Relaxed point defects in Y2Ru2O7 (Fd-3m)

Each is one defect in a periodic cell, named by the atoms that it adds and removes. Nearby atoms may have rearranged, and its site needn't be the most stable one. Unless it was free, the lattice is the bulk crystal's, which may come from another functional.

One interstitial C atom (CO56Ru16Y16, net moment 2 μB), relaxed in r2SCAN with the lattice free:
89
Lattice="-10.1736 0.029 -0.004 5.0763 5.0652 10.2028 -0.05 20.3345 20.3938" pbc="T T T"
O -1.669 1.267 1.273
Y -0.022 2.525 2.537
Ru -7.647 2.567 5.071
Y -2.583 2.581 5.089
Ru -5.126 5.096 5.097
O -6.403 3.817 5.96
O 1.187 3.459 6.243
O -3.897 4.222 6.37
O -8.934 6.356 6.367
O -6.007 6.352 6.384
O -1.375 3.888 6.701
Ru -2.586 5.088 7.608
Y 2.499 5.042 7.651
O -3.842 6.36 8.497
O -8.385 8.697 8.75
O -1.292 5.955 8.897
O -6.354 6.706 8.925
O -4.211 8.872 8.926
O -1.261 8.912 8.938
O 1.261 6.28 9.319
Y -2.554 7.573 10.146
Y -5.088 5.095 10.156
Ru 2.531 7.575 10.18
Ru -5.081 10.147 10.168
Y -0.227 10.162 10.434
O -6.393 8.909 11.027
O -0.905 6.345 11.443
O -3.838 6.357 11.449
O 1.221 8.49 11.419
O -3.856 9.307 11.481
O -1.732 11.462 11.512
O -8.982 11.493 11.577
O -1.357 8.861 11.907
Ru -0.026 7.615 12.735
Y -7.646 10.18 12.7
Ru -2.624 10.161 12.769
Y -0.073 12.712 12.813
O -3.886 11.436 13.608
O -3.45 8.889 14.002
O 0.816 8.911 13.991
O 3.776 8.88 13.986
O -1.334 11.06 14.034
O -6.431 11.849 13.982
O 1.217 11.44 14.467
Y 4.992 10.185 15.289
Y -2.597 12.709 15.298
Ru 2.488 12.715 15.3
O -6.396 14.019 16.146
O -3.839 14.347 16.51
O 3.386 11.471 16.562
O 1.243 13.564 16.585
O -8.947 16.545 16.564
O -1.285 13.963 16.853
Y -5.108 12.72 17.832
Ru -0.031 12.702 17.831
Y -7.623 15.315 17.843
Y -0.071 17.757 17.841
Ru -2.505 15.158 17.854
C -3.899 16.559 18.192
O -1.132 15.987 18.982
O -6.343 16.905 19.128
O -4.256 18.993 19.129
O -1.351 19.015 19.14
O -3.549 16.174 19.341
O 1.28 16.496 19.514
Ru -7.675 17.822 20.368
Ru -5.144 20.317 20.361
Y -2.584 17.955 20.63
O -6.424 19.078 21.255
O -0.946 16.533 21.619
O 1.206 18.648 21.636
O -3.895 19.489 21.701
O -1.306 19.108 22.109
Ru -0.043 17.786 22.933
Y -7.686 20.361 22.921
Ru -2.615 20.367 22.968
O -3.876 21.638 23.803
O 0.812 19.043 24.2
O -3.483 19.085 24.229
O 3.728 19.07 24.219
O -1.333 21.235 24.196
O -6.422 22 24.187
O 1.205 21.591 24.591
Ru -0.06 20.319 25.458
Y -5.162 20.368 25.484
O -1.014 21.642 26.667
O 3.37 21.566 26.712
Ru -0.04 22.853 27.899
O -3.478 24.14 29.287

One interstitial S atom (O56Ru16SY16), relaxed in r2SCAN with the lattice free:
89
Lattice="-10.1805 -0.0056 -0.0043 -5.0831 5.086 10.1762 0.0198 20.3589 20.355" pbc="T T T"
O -8.905 1.208 1.252
Y -10.232 2.412 2.563
O -8.492 3.81 3.82
O -4.214 3.796 3.811
O -1.26 3.787 3.807
O -6.368 3.808 5.917
O -8.897 3.389 6.346
O -8.897 6.335 6.339
O -3.816 4.206 6.354
O -5.976 6.339 6.351
O -1.651 6.338 6.35
O -11.444 3.791 6.746
Ru -12.712 5.058 7.615
Y -7.621 5.096 7.625
Y -10.174 7.599 7.61
O -3.803 6.33 8.484
O -11.433 5.953 8.879
O -6.353 6.729 8.895
O -8.5 8.877 8.885
O -4.209 8.86 8.864
O -1.233 8.864 8.87
O -8.888 6.332 9.302
Y -12.712 7.564 10.138
Ru -7.635 7.624 10.16
Ru -5.144 10.151 10.152
S -3.089 10.627 10.646
O -6.414 8.928 11.048
O -11.059 6.351 11.424
O -6.741 6.35 11.438
O -8.912 8.483 11.43
O -8.871 11.428 11.432
O -3.922 9.044 11.559
O -1.458 11.596 11.6
O -11.435 8.889 11.878
Ru -10.167 7.62 12.708
Y -7.597 10.164 12.701
Ru -12.713 10.157 12.76
Y -10.06 12.748 12.755
O -3.819 11.449 13.6
O -11.466 11.029 14.016
O -6.353 11.812 13.999
O -8.469 13.996 13.998
O -1.246 13.973 13.986
O -8.903 11.444 14.392
Ru -10.166 10.154 15.243
Y -5.081 10.164 15.248
Y -12.704 12.694 15.249
Ru -7.617 12.707 15.263
Ru -5.064 15.235 15.264
O -6.335 13.963 16.125
O -8.889 13.578 16.514
O -3.794 14.378 16.525
O -5.962 16.513 16.533
O -1.649 16.525 16.526
O -11.434 13.979 16.935
Ru -10.153 12.709 17.794
Ru -12.715 15.231 17.803
Y -7.611 15.239 17.768
Ru -5.064 17.798 17.799
O -3.813 16.52 18.668
O -11.493 16.123 19.098
O -6.334 16.933 19.076
O -8.473 19.088 19.086
O -9.009 16.654 19.229
Y -5.065 15.259 20.34
Y -12.689 17.78 20.335
Ru -7.625 17.837 20.352
O -6.371 19.104 21.204
O -11.083 16.557 21.636
O -8.909 18.676 21.622
O -3.811 19.476 21.622
O -11.442 19.082 22.017
Ru -10.18 17.799 22.886
Y -7.598 20.333 22.879
Ru -2.531 20.344 22.887
O -3.798 21.616 23.743
O -9.291 19.07 24.157
O -11.452 21.206 24.182
O -6.343 21.99 24.158
O -8.895 21.617 24.57
Y -5.085 20.35 25.435
Y -12.689 22.874 25.432
Ru -7.618 22.887 25.426
O -13.974 21.604 26.662
Y -5.118 22.92 27.871
O -9.285 24.161 29.239
O -6.338 24.154 29.227
Ru -10.148 25.424 30.507
Y -5.067 25.427 30.506

One interstitial B atom (BO56Ru16Y16, net moment 1 μB), relaxed in r2SCAN with the lattice free:
89
Lattice="0.0299 10.1582 -0.0446 -5.0413 5.0196 10.1687 0.1053 20.2271 20.3156" pbc="T T T"
Y 0.043 12.673 2.506
O -1.28 3.819 3.734
O -1.225 11.044 3.734
O -1.265 6.73 3.754
Y -0.031 5.151 5.022
Ru 0.011 10.181 5.081
O -1.2 8.763 5.906
O -1.637 6.311 6.336
O -1.133 11.197 6.326
O -1.209 13.902 6.474
Ru -2.454 15.151 7.53
Y 0.012 7.588 7.603
Y -2.612 10.038 7.588
O -3.748 6.272 8.43
O -3.327 13.897 8.839
O -1.188 16.048 8.835
O -4.17 8.792 8.883
O -1.254 8.872 8.886
O -0.981 11.902 8.965
O -3.677 11.338 9.257
Ru -5.008 10.091 10.135
Ru -2.465 12.672 10.148
Ru 0.049 15.16 10.146
Y -2.455 17.697 10.099
Y 0.073 20.207 10.185
O -1.229 13.934 11.041
O -3.763 9.229 11.414
O -1.597 11.378 11.428
O -3.75 13.5 11.394
O -3.732 16.445 11.36
O -0.802 16.464 11.371
O -1.209 18.976 11.794
Ru -2.503 10.098 12.692
Ru -5.007 12.658 12.681
Y -2.458 15.198 12.664
Ru 0.07 17.723 12.674
Y 0.082 22.791 12.665
O -3.748 11.403 13.552
O -1.185 16.852 13.947
O -3.345 19.01 13.921
O -1.195 21.144 13.926
O -1.215 13.921 13.959
O -4.16 13.95 13.957
O -3.647 16.395 14.26
Y -2.507 12.666 15.219
Y 0.037 15.221 15.208
Ru -2.489 17.747 15.21
O -1.126 18.965 16.039
Ru -4.803 17.492 16.419
O -1.606 16.448 16.519
O -3.558 18.872 16.495
O -0.804 21.541 16.46
O -3.716 21.565 16.451
O -3.769 14.31 16.554
O -1.178 24.068 16.883
Y -2.362 20.352 17.731
Ru -2.425 25.298 17.74
Y 0.054 17.702 17.752
O -3.753 16.421 18.826
B -4.766 17.436 18.758
O -1.206 18.985 19.034
O -1.119 21.886 19.031
O -3.288 24.002 19.007
O -1.125 26.199 19.003
O -4.243 18.691 19.134
O -3.669 21.401 19.416
Ru -2.429 22.749 20.286
Y -2.348 27.835 20.333
O -1.167 24.05 21.127
O -3.719 19.347 21.595
O -1.536 21.494 21.561
O -3.701 23.601 21.557
O -3.685 26.566 21.563
O -0.734 26.581 21.555
O -1.124 29.122 21.938
Y -2.401 25.303 22.8
Ru -2.429 20.222 22.852
O -3.711 21.474 23.709
O -4.091 24.036 24.077
O -3.259 29.114 24.093
O -3.698 26.571 24.497
Y -2.494 22.781 25.335
Ru -4.944 25.278 25.356
Ru -2.414 27.831 25.359
O -3.694 28.696 26.629
O -3.708 31.628 26.614
O -3.699 24.403 26.658
Ru -4.93 27.798 27.904
Y -4.935 25.256 30.464

One interstitial Zn atom (O56Ru16Y16Zn), relaxed in r2SCAN with the lattice free:
89
Lattice="-10.192 -0.015 0.0005 5.103 5.1036 10.1831 0.029 20.3852 20.3663" pbc="T T T"
O -1.647 1.253 1.28
O -1.249 3.803 3.823
Ru -7.529 2.652 4.996
Y -2.548 2.543 5.085
O -6.323 3.841 5.913
O 1.306 3.498 6.343
O -3.815 4.229 6.353
O -1.289 3.851 6.788
Y -7.634 5.113 7.647
Ru -2.563 5.105 7.64
Ru -5.066 7.629 7.64
Y 0.006 7.62 7.647
O -3.814 6.366 8.516
O -1.274 6.006 8.91
O -6.355 6.727 8.909
O -8.475 8.856 8.911
O -4.189 8.901 8.907
O 1.282 6.373 9.317
Ru -0.006 5.11 10.19
Y 5.088 5.101 10.176
Y -2.525 7.646 10.176
Ru 2.569 7.638 10.189
Ru -5.067 10.171 10.176
O -6.342 8.889 11.05
O -3.814 6.366 11.43
O 1.298 8.529 11.436
O -5.981 11.44 11.448
O -0.892 6.391 11.463
O -3.793 9.306 11.462
O -8.903 11.455 11.477
O -1.237 8.94 11.841
Y -5.09 7.634 12.693
Ru 0.038 7.672 12.704
Y -7.603 10.185 12.716
Ru -2.52 10.205 12.697
O -3.807 11.463 13.573
O -3.362 8.943 13.969
O 0.908 8.931 13.984
O -1.252 11.104 13.99
O -6.362 11.822 13.99
O 1.289 11.47 14.385
Ru -5.187 15.17 15.18
Y -5.091 10.209 15.267
Ru 0.039 10.211 15.251
Y -2.523 12.717 15.267
Ru 2.539 12.73 15.25
O -6.394 13.981 16.096
O -3.807 11.463 16.54
O -0.868 11.464 16.538
O 3.445 11.477 16.538
O 1.289 13.609 16.536
O -3.832 14.338 16.528
O -6.021 16.534 16.539
O -1.236 13.986 16.971
Y 2.548 15.304 17.836
Y 0.044 17.828 17.836
Ru -2.44 15.192 17.911
O -3.802 16.558 18.789
O 3.856 14.041 19.079
O -1.213 16.143 19.106
O -6.389 16.975 19.107
O -1.264 19.092 19.079
O 1.295 16.566 19.489
Y -5.076 15.302 20.372
Ru -7.636 17.844 20.359
Y -2.524 17.814 20.371
O -6.36 19.125 21.233
O 3.47 16.589 21.632
O 1.282 18.724 21.645
O -3.809 19.5 21.619
O -1.274 19.089 22.023
Ru 0.009 17.825 22.88
Y 5.092 17.844 22.899
Y -7.613 20.381 22.876
Ru -2.548 20.357 22.886
O -3.792 21.656 23.763
O -3.419 19.099 24.167
O 0.85 19.087 24.153
O 3.827 19.137 24.189
O -1.274 21.238 24.155
O -6.31 22.073 24.154
O 1.304 21.663 24.537
Y -5.065 20.383 25.45
O -3.793 21.655 26.719
Zn 1.305 21.665 26.719
O 3.525 21.688 26.72
Ru -0.057 23.029 28.095
O -3.41 24.216 29.273
O 0.874 24.262 29.276
